Relaxed structures from a DFT study of an interstitial N2 molecule in amorphous Ga-Zn oxide (Ga:Zn = 1:2)

They can include metastable forms and reference structures, such as a clean host or a free molecule. Learned potentials proposed many of the starting structures, and made any amorphous part.

A periodic cell (Ga24N2O84Zn48), relaxed in r2SCAN:
158
Lattice="12.5407 0 0 0 12.5407 0 0 0 12.5407" pbc="T T T"
Zn 11.194 7.226 0.042
O 6.973 11.541 0.033
O 11.828 0.639 0.084
Zn 2.128 11.092 0.101
Ga 7.25 7.737 0.209
O 6.817 3.066 0.425
O 0.364 10.329 0.419
Zn 1.009 3.92 0.538
O 8.912 1.232 0.57
Ga 5.595 10.477 0.577
O 4.528 1.457 0.944
O 9.616 6.426 0.891
Ga 10.187 4.677 0.971
O 1.912 5.614 1.028
Ga 11.664 11.566 1.017
O 9.987 10.892 1.058
Zn 2.666 1.08 1.187
Zn 7.073 4.802 1.25
Zn 8.375 11.921 1.288
Ga 3.221 6.914 1.356
O 11.907 4.472 1.593
Zn 12.103 1.705 1.738
O 12.198 7.377 1.691
Zn 0.713 8.932 1.704
O 1.414 2.449 1.885
O 7.379 7.939 2.058
O 2.575 8.435 2.087
Ga 8.913 2.034 2.215
O 8.905 3.906 2.15
O 2.448 11.907 2.161
O 5.303 10.03 2.334
O 4.741 6.685 2.378
Zn 5.45 2.081 2.501
Ga 0.234 5.87 2.556
O 12.242 12.306 2.641
Zn 9.211 7.308 2.672
O 4.138 3.589 2.751
Ga 5.74 8.286 2.874
O 7.301 1.678 3.042
O 10.561 1.719 2.963
O 6.632 4.82 3.131
Zn 4.092 11.32 3.097
Ga 2.345 3.379 3.22
O 7.976 11.405 3.207
Ga 4.871 5.131 3.453
O 10.012 8.831 3.518
O 0.592 9.741 3.494
O 1.53 4.965 3.57
Ga 1.231 11.489 3.552
O 5.092 0.335 3.818
Ga 8.242 4.486 3.922
Ga 6.946 0.136 4.021
Zn 2.412 8.916 3.953
O 9.252 5.949 4.086
Ga 11.207 0.424 4.183
Zn 11.765 8.567 4.243
Ga 9.058 10.211 4.2
O 12.258 6.653 4.312
O 2.868 10.76 4.53
O 5.333 8.371 4.651
O 2.507 2.457 4.815
O 10.322 11.43 4.884
O 0.409 12.387 5.042
O 4.104 5.414 5.052
Zn 4.118 1.226 5.249
Zn 1.35 5.96 5.235
O 8.234 3.333 5.349
Zn 10.705 5.99 5.335
O 2.241 7.756 5.498
Zn 4.209 7.22 5.686
O 8.162 9.661 5.699
O 7.363 0.546 5.769
O 10.702 1.331 5.752
Zn 1.274 1.347 5.874
O 5.135 2.742 5.879
Zn 3.479 3.851 6.006
Zn 6.273 9.351 6.027
O 11.472 4.365 6.093
Ga 6.883 2.343 6.188
Zn 10.052 3.048 6.192
O 12.242 9.156 6.156
Zn 11.918 11.055 6.182
Zn 9.361 0.087 6.263
N 6.811 5.767 6.365
Zn 3.396 11.104 6.354
O 2.966 0.481 6.663
O 1.833 4.82 6.81
O 5.334 10.901 6.842
Ga 1.391 8.664 6.895
O 9.999 6.825 6.986
Zn 8.642 8.292 7.07
N 6.879 5.094 7.226
O 0.613 2.196 7.45
Ga 0.198 3.967 7.354
O 4.056 7.1 7.58
Zn 11.326 8.124 7.594
O 6.792 8.27 7.627
O 2.257 10.093 7.576
Zn 6.948 11.741 7.57
O 11.49 11.624 7.939
O 8.753 12.026 7.909
O 6.831 2.039 8.041
O 9.485 3.384 8.045
O 0.607 7.458 8.077
Zn 2.67 6.024 8.157
Zn 10.008 5.26 8.291
Zn 12.055 0.86 8.405
Ga 2.701 0.913 8.46
O 9.883 9.156 8.511
Ga 5.479 7.529 8.65
Zn 4.846 10.636 8.752
Ga 9.981 11.015 8.823
O 3.427 2.544 8.916
O 11.909 4.643 8.924
Zn 5.292 2.25 9.138
Ga 8.273 2.577 9.091
O 1.207 0.218 9.291
Zn 1.92 10.92 9.328
O 3.708 12.064 9.284
Zn 0.275 6.212 9.552
O 6.628 11.181 9.555
O 4.918 8.969 9.7
O 5.879 6.17 9.763
O 9.32 6.159 9.831
O 2.179 5.44 9.861
O 11.446 1.627 10.069
Zn 9.641 7.971 10.098
Zn 2.618 3.599 10.382
O 7.514 3.659 10.388
Zn 7.618 5.579 10.397
O 8.516 1.332 10.5
Zn 11.514 3.486 10.531
Zn 6.71 9.543 10.56
O 9.878 11.38 10.601
O 5.497 1.297 10.838
O 1.957 9.702 10.807
Zn 7.112 12.527 10.843
Zn 0.639 1.149 11.096
Zn 4.008 0.022 11.161
Zn 0.268 9.005 11.208
Zn 10.281 0.614 11.271
O 0.894 3.217 11.325
O 0.203 6.932 11.316
Zn 3.781 8.953 11.297
Zn 4.951 5.756 11.389
O 8.237 8.646 11.416
O 10.943 8.737 11.364
O 4.205 3.957 11.542
Zn 1.936 6.216 11.644
O 2.239 0.424 11.946
Ga 8.326 2.689 11.861
Zn 9.611 10.028 11.939
O 10.005 3.652 11.976
O 3.628 7.118 12.071
Ga 5.207 2.574 12.188
O 4.047 10.852 12.194
O 6.808 5.996 12.337
O 5.802 8.828 12.311

A periodic cell (Ga24N2O84Zn48), relaxed in HSE06:
158
Lattice="12.5407 0 0 0 12.5407 0 0 0 12.5407" pbc="T T T"
O 6.965 11.542 0.042
O 11.835 0.619 0.086
Zn 11.208 7.225 0.054
Zn 2.119 11.096 0.077
Ga 7.242 7.749 0.208
O 6.828 3.071 0.416
O 0.366 10.317 0.429
O 8.909 1.234 0.576
Zn 1.014 3.921 0.556
Ga 5.588 10.479 0.581
O 4.527 1.48 0.946
O 9.636 6.417 0.909
Ga 10.187 4.67 0.984
O 1.951 5.595 1.003
O 9.986 10.893 1.044
Ga 11.665 11.551 1.019
Zn 2.671 1.076 1.188
Zn 7.077 4.803 1.242
Zn 8.374 11.916 1.289
Ga 3.223 6.91 1.351
O 11.906 4.478 1.601
Zn 12.11 1.675 1.742
O 12.232 7.368 1.688
Zn 0.736 8.929 1.716
O 1.414 2.445 1.894
O 7.364 7.944 2.054
O 2.586 8.419 2.102
Ga 8.916 2.033 2.215
O 8.91 3.9 2.162
O 2.443 11.914 2.171
O 5.293 10.031 2.332
O 4.742 6.684 2.373
Zn 5.449 2.081 2.507
Ga 0.205 5.866 2.579
O 12.232 12.289 2.642
Zn 9.19 7.308 2.682
O 4.131 3.59 2.764
Ga 5.729 8.288 2.871
O 7.306 1.675 3.039
O 10.562 1.702 2.956
O 6.626 4.813 3.122
Zn 4.089 11.328 3.102
Ga 2.339 3.386 3.22
O 7.975 11.412 3.217
Ga 4.869 5.135 3.443
O 10.006 8.833 3.517
O 0.598 9.741 3.499
O 1.524 4.972 3.559
Ga 1.228 11.488 3.551
O 5.096 0.34 3.823
Ga 8.227 4.48 3.921
Ga 6.947 0.144 4.023
Zn 2.415 8.922 3.961
O 9.23 5.943 4.088
Ga 11.2 0.417 4.183
Zn 11.762 8.572 4.239
Ga 9.055 10.209 4.2
O 12.238 6.648 4.316
O 2.866 10.765 4.531
O 5.324 8.365 4.646
O 2.503 2.464 4.811
O 10.32 11.424 4.881
O 4.104 5.414 5.039
O 0.405 12.396 5.031
Zn 1.344 5.964 5.228
Zn 4.118 1.238 5.25
O 8.22 3.335 5.35
Zn 10.683 5.981 5.335
O 2.234 7.756 5.504
O 10.678 1.325 5.738
Zn 4.202 7.212 5.687
O 8.158 9.651 5.688
O 7.354 0.553 5.768
Zn 1.278 1.35 5.873
O 5.135 2.742 5.891
Zn 3.478 3.855 5.989
Zn 6.273 9.34 6.021
O 11.459 4.364 6.097
Zn 9.345 0.077 6.249
Ga 6.88 2.345 6.195
Zn 10.045 3.041 6.195
O 12.243 9.163 6.154
Zn 11.916 11.064 6.18
N 6.81 5.751 6.354
Zn 3.395 11.104 6.356
O 2.968 0.484 6.664
O 1.82 4.823 6.805
O 5.336 10.891 6.844
Ga 1.383 8.665 6.894
O 10.001 6.829 6.983
Zn 8.638 8.294 7.074
N 6.871 5.104 7.227
Ga 0.188 3.97 7.35
O 0.593 2.202 7.433
O 4.06 7.09 7.581
Zn 11.323 8.129 7.581
O 6.787 8.258 7.619
O 2.252 10.089 7.57
Zn 6.949 11.732 7.582
O 11.495 11.627 7.939
O 8.758 12 7.895
O 6.833 2.056 8.046
O 9.482 3.383 8.048
Zn 2.666 6.018 8.146
O 0.602 7.472 8.083
Zn 10.011 5.261 8.293
Zn 12.066 0.863 8.415
Ga 2.717 0.908 8.461
O 9.888 9.155 8.511
Ga 5.479 7.525 8.646
Zn 4.853 10.631 8.752
Ga 9.99 11.011 8.815
O 3.431 2.534 8.922
O 11.916 4.646 8.925
Ga 8.275 2.581 9.096
Zn 5.3 2.271 9.155
O 1.221 0.23 9.289
Zn 1.918 10.925 9.314
O 3.708 12.057 9.281
Zn 0.291 6.211 9.551
O 6.625 11.189 9.561
O 4.923 8.963 9.695
O 5.883 6.176 9.762
O 9.313 6.167 9.821
O 2.189 5.443 9.857
O 11.454 1.627 10.077
Zn 9.631 7.975 10.103
Zn 2.627 3.605 10.384
O 7.526 3.657 10.393
Zn 7.619 5.576 10.398
O 8.518 1.336 10.503
Zn 11.532 3.483 10.535
Zn 6.703 9.549 10.565
O 9.891 11.376 10.588
O 5.495 1.3 10.845
O 1.949 9.723 10.807
Zn 7.107 12.534 10.854
Zn 0.644 1.155 11.102
Zn 4.007 0.02 11.157
Zn 0.27 8.996 11.215
Zn 10.287 0.606 11.264
O 0.904 3.223 11.336
O 0.218 6.939 11.312
Zn 3.778 8.964 11.288
Zn 4.955 5.767 11.387
O 8.229 8.653 11.419
O 10.941 8.722 11.369
O 4.228 3.957 11.527
Zn 1.949 6.219 11.64
O 2.244 0.425 11.947
Ga 8.337 2.689 11.864
Zn 9.623 10.026 11.926
O 10.008 3.653 11.989
O 3.633 7.133 12.071
Ga 5.217 2.579 12.19
O 4.048 10.854 12.196
O 6.813 6.01 12.34
O 5.804 8.841 12.31
